Relaxed structures: Fm-3m SrO(100) on I-42d CuBS2(101)

4 cells of SrO(100) on 2 of CuBS2(101), with [001] along [010]; the film is strained by +0.0% and −3.4% in the plane and +1.2% along its normal. The learned potential PET-MAD placed the film on the substrate, for up to three pairs of terminations. DFT then relaxed up to 6 Å on each side of the interface, with the rest of the substrate held and the rest of the film rigid, and the same atoms of each slab alone.

The interface (20 B, 20 Cu, 28 O, 40 S and 28 Sr atoms), relaxed in r2SCAN+rVV10:
136
Lattice="4.9743 0 0 0 10.2938 0 0 0 51.84" pbc="T T F"
S 1.211 3.147 6.627
S 3.699 8.294 6.627
S 3.466 1.064 7.256
S 0.979 6.211 7.256
B 0.268 4.503 7.444
B 2.755 9.65 7.444
B 2.464 2.561 7.932
B 4.951 7.708 7.932
S 3.653 4.152 8.274
S 1.166 9.299 8.274
Cu 4.912 0.728 9.002
Cu 2.424 5.875 9.002
S 1.515 2.241 9.59
S 4.003 7.388 9.59
Cu 0.007 3.855 10.083
Cu 2.494 9.002 10.083
S 3.728 0.425 10.897
S 1.241 5.572 10.897
B 2.484 1.873 11.215
B 4.971 7.02 11.215
S 3.468 3.468 11.751
S 0.981 8.615 11.751
B 2.487 5.055 12.295
B 0 10.202 12.295
S 1.244 1.368 12.61
S 3.731 6.515 12.61
Cu 0 3.083 13.384
Cu 2.487 8.229 13.384
S 1.507 4.67 13.928
S 3.994 9.817 13.928
Cu 2.487 1.11 14.473
Cu 0 6.257 14.473
S 3.731 2.824 15.247
S 1.244 7.971 15.247
B 2.487 4.284 15.562
B 0 9.431 15.562
S 0.981 0.725 16.106
S 3.468 5.872 16.106
B 0 2.312 16.65
B 2.487 7.459 16.65
S 1.244 3.772 16.965
S 3.731 8.919 16.965
Cu 2.487 0.339 17.739
Cu 0 5.486 17.739
S 3.994 1.927 18.283
S 1.507 7.073 18.283
Cu 2.487 3.514 18.828
Cu 0 8.661 18.828
S 1.244 0.081 19.602
S 3.731 5.228 19.602
B 0 1.541 19.917
B 2.487 6.688 19.917
S 0.981 3.128 20.461
S 3.468 8.275 20.461
B 0 4.716 21.005
B 2.487 9.863 21.005
S 3.731 1.029 21.32
S 1.244 6.176 21.32
Cu 2.487 2.743 22.094
Cu 0 7.89 22.094
S 3.981 4.318 22.633
S 1.494 9.487 22.666
Cu 4.922 0.757 23.237
Cu 2.474 5.89 23.184
S 1.248 2.48 23.926
S 3.7 7.643 23.89
B 4.967 3.902 24.261
B 2.487 9.078 24.307
S 0.921 5.524 24.756
S 3.436 0.359 24.895
B 4.895 7.138 25.278
B 2.377 1.953 25.423
S 3.773 3.374 25.706
S 1.232 8.511 25.733
Cu 2.591 5.265 26.067
Cu 0.243 0.179 26.184
S 4.095 6.729 26.927
S 1.594 1.715 27.083
Cu 4.293 4.461 27.639
Cu 2.022 7.394 27.585
Sr 4.349 1.957 29.52
O 4.367 4.547 29.545
O 1.882 7.237 29.52
Sr 1.884 9.914 29.519
Sr 1.869 4.507 29.612
Sr 4.395 7.316 29.701
O 4.371 9.779 29.787
O 1.866 2.082 29.96
Sr 4.363 4.592 32.209
O 1.876 4.686 32.156
Sr 1.884 7.228 32.224
O 4.37 7.172 32.209
O 1.88 9.739 32.231
Sr 4.367 9.821 32.239
Sr 1.873 2.037 32.289
O 4.36 2.08 32.275
O 1.878 2.059 34.831
Sr 4.365 2.059 34.831
Sr 1.878 4.633 34.831
O 4.365 4.633 34.831
O 1.878 7.206 34.831
Sr 4.365 7.206 34.831
Sr 1.878 9.78 34.831
O 4.365 9.78 34.831
Sr 1.878 2.059 37.435
O 4.365 2.059 37.435
O 1.878 4.633 37.435
Sr 4.365 4.633 37.435
Sr 1.878 7.206 37.435
O 4.365 7.206 37.435
O 1.878 9.78 37.435
Sr 4.365 9.78 37.435
O 1.878 2.059 40.04
Sr 4.365 2.059 40.04
Sr 1.878 4.633 40.04
O 4.365 4.633 40.04
O 1.878 7.206 40.04
Sr 4.365 7.206 40.04
Sr 1.878 9.78 40.04
O 4.365 9.78 40.04
Sr 1.877 2.06 42.644
O 4.364 2.057 42.639
O 1.877 4.631 42.639
Sr 4.364 4.633 42.644
Sr 1.877 7.207 42.644
O 4.364 7.204 42.639
O 1.877 9.778 42.639
Sr 4.364 9.78 42.644
O 1.877 2.051 45.144
O 4.364 4.625 45.144
O 1.877 7.198 45.144
O 4.364 9.772 45.144
Sr 4.364 2.057 45.225
Sr 1.877 4.63 45.225
Sr 4.364 7.204 45.225
Sr 1.877 9.777 45.225

The strained slab of Fm-3m SrO(100) alone (28 O and 28 Sr atoms), relaxed in r2SCAN+rVV10:
56
Lattice="4.9743 0 0 0 10.2938 0 0 0 28.8" pbc="T T F"
Sr 4.357 2.057 6.63
Sr 1.87 4.631 6.63
Sr 4.357 7.204 6.63
Sr 1.87 9.777 6.63
O 1.87 2.055 6.694
O 4.357 4.629 6.694
O 1.87 7.202 6.694
O 4.357 9.776 6.694
Sr 1.87 2.058 9.203
O 4.357 2.057 9.176
O 1.87 4.631 9.176
Sr 4.357 4.631 9.203
Sr 1.87 7.205 9.203
O 4.357 7.204 9.176
O 1.87 9.778 9.176
Sr 4.357 9.778 9.203
O 1.871 2.059 11.795
Sr 4.358 2.059 11.795
Sr 1.871 4.632 11.795
O 4.358 4.632 11.795
O 1.871 7.206 11.795
Sr 4.358 7.206 11.795
Sr 1.871 9.779 11.795
O 4.358 9.779 11.795
Sr 1.871 2.059 14.4
O 4.358 2.059 14.4
O 1.871 4.632 14.4
Sr 4.358 4.632 14.4
Sr 1.871 7.206 14.4
O 4.358 7.206 14.4
O 1.871 9.779 14.4
Sr 4.358 9.779 14.4
O 1.871 2.059 17.004
Sr 4.358 2.059 17.004
Sr 1.871 4.632 17.004
O 4.358 4.632 17.004
O 1.871 7.206 17.004
Sr 4.358 7.206 17.004
Sr 1.871 9.779 17.004
O 4.358 9.779 17.004
Sr 1.87 2.06 19.608
O 4.357 2.057 19.604
O 1.87 4.63 19.604
Sr 4.357 4.633 19.608
Sr 1.87 7.207 19.608
O 4.357 7.204 19.604
O 1.87 9.777 19.604
Sr 4.357 9.78 19.608
O 1.869 2.051 22.109
O 4.356 4.625 22.109
O 1.869 7.198 22.109
O 4.356 9.771 22.109
Sr 4.357 2.056 22.19
Sr 1.87 4.63 22.19
Sr 4.357 7.203 22.19
Sr 1.87 9.777 22.19

The interface (20 B, 20 Cu, 28 O, 40 S and 28 Sr atoms), relaxed in r2SCAN+rVV10:
136
Lattice="4.9743 0 0 0 10.2938 0 0 0 53.76" pbc="T T F"
S 4.327 5.088 7.428
S 1.839 10.235 7.428
Cu 2.574 3.954 7.579
Cu 0.087 9.101 7.579
Cu 0.241 1.209 8.4
Cu 2.728 6.356 8.4
S 1.191 3.138 8.949
S 3.678 8.284 8.949
B 4.929 4.648 9.194
B 2.442 9.795 9.194
S 3.47 1.075 9.766
S 0.982 6.222 9.766
B 2.497 2.661 10.326
B 0.01 7.808 10.326
S 3.721 4.126 10.637
S 1.234 9.273 10.637
Cu 4.962 0.695 11.408
Cu 2.475 5.842 11.408
S 1.515 2.265 11.952
S 4.002 7.412 11.952
Cu 0 3.853 12.496
Cu 2.487 9 12.496
S 3.731 0.42 13.271
S 1.244 5.567 13.271
B 2.487 1.881 13.585
B 0 7.027 13.585
S 3.468 3.468 14.129
S 0.981 8.615 14.129
B 2.487 5.055 14.674
B 0 10.202 14.674
S 1.244 1.368 14.988
S 3.731 6.515 14.988
Cu 0 3.083 15.762
Cu 2.487 8.229 15.762
S 1.507 4.67 16.307
S 3.994 9.817 16.307
Cu 2.487 1.11 16.851
Cu 0 6.257 16.851
S 3.731 2.824 17.625
S 1.244 7.971 17.625
B 2.487 4.284 17.94
B 0 9.431 17.94
S 0.981 0.725 18.484
S 3.468 5.872 18.484
B 0 2.312 19.029
B 2.487 7.459 19.029
S 1.244 3.772 19.343
S 3.731 8.919 19.343
Cu 2.487 0.339 20.117
Cu 0 5.486 20.117
S 3.994 1.927 20.662
S 1.507 7.073 20.662
Cu 2.487 3.514 21.206
Cu 0 8.661 21.206
S 1.244 0.081 21.98
S 3.731 5.228 21.98
B 0 1.541 22.295
B 2.487 6.688 22.295
S 0.981 3.128 22.839
S 3.468 8.275 22.839
B 4.962 4.719 23.386
B 2.48 9.872 23.376
S 3.727 1.028 23.706
S 1.237 6.168 23.706
Cu 2.47 2.735 24.515
Cu 4.96 7.879 24.52
S 3.995 4.34 25.018
S 1.503 9.502 24.986
Cu 4.915 0.729 25.605
Cu 2.409 5.848 25.607
S 1.172 2.446 26.324
S 3.623 7.579 26.293
B 2.461 9.166 26.632
B 4.955 4.019 26.673
B 0.247 7.238 27.101
B 2.731 2.07 27.199
S 3.46 0.362 27.326
S 0.965 5.532 27.347
S 1.154 8.623 27.892
S 3.732 3.389 27.997
Sr 0.005 1.952 30.718
Sr 2.5 4.553 30.742
Sr 2.508 9.659 30.749
O 2.48 1.955 30.756
O 0.021 4.541 30.848
Sr 0.036 7.099 30.783
O 2.534 7.092 30.859
O 0.013 9.675 30.856
O 0.012 1.955 33.291
Sr 2.5 1.956 33.312
Sr 0.017 4.521 33.335
O 2.505 4.519 33.308
O 0.025 7.1 33.314
Sr 2.511 7.099 33.345
Sr 0.018 9.679 33.338
O 2.505 9.68 33.304
Sr 0.018 1.953 35.923
O 2.505 1.953 35.923
O 0.018 4.527 35.923
Sr 2.505 4.527 35.923
Sr 0.018 7.1 35.923
O 2.505 7.1 35.923
O 0.018 9.674 35.923
Sr 2.505 9.674 35.923
O 0.018 1.953 38.528
Sr 2.505 1.953 38.528
Sr 0.018 4.527 38.528
O 2.505 4.527 38.528
O 0.018 7.1 38.528
Sr 2.505 7.1 38.528
Sr 0.018 9.674 38.528
O 2.505 9.674 38.528
Sr 0.018 1.953 41.132
O 2.505 1.953 41.132
O 0.018 4.527 41.132
Sr 2.505 4.527 41.132
Sr 0.018 7.1 41.132
O 2.505 7.1 41.132
O 0.018 9.674 41.132
Sr 2.505 9.674 41.132
O 0.017 1.952 43.732
Sr 2.505 1.954 43.736
Sr 0.018 4.527 43.736
O 2.505 4.525 43.732
O 0.017 7.098 43.732
Sr 2.505 7.101 43.736
Sr 0.018 9.674 43.736
O 2.505 9.672 43.732
O 2.504 1.946 46.237
O 0.017 4.519 46.237
O 2.504 7.092 46.237
O 0.017 9.666 46.237
Sr 0.017 1.951 46.318
Sr 2.504 4.524 46.318
Sr 0.017 7.098 46.318
Sr 2.504 9.671 46.318
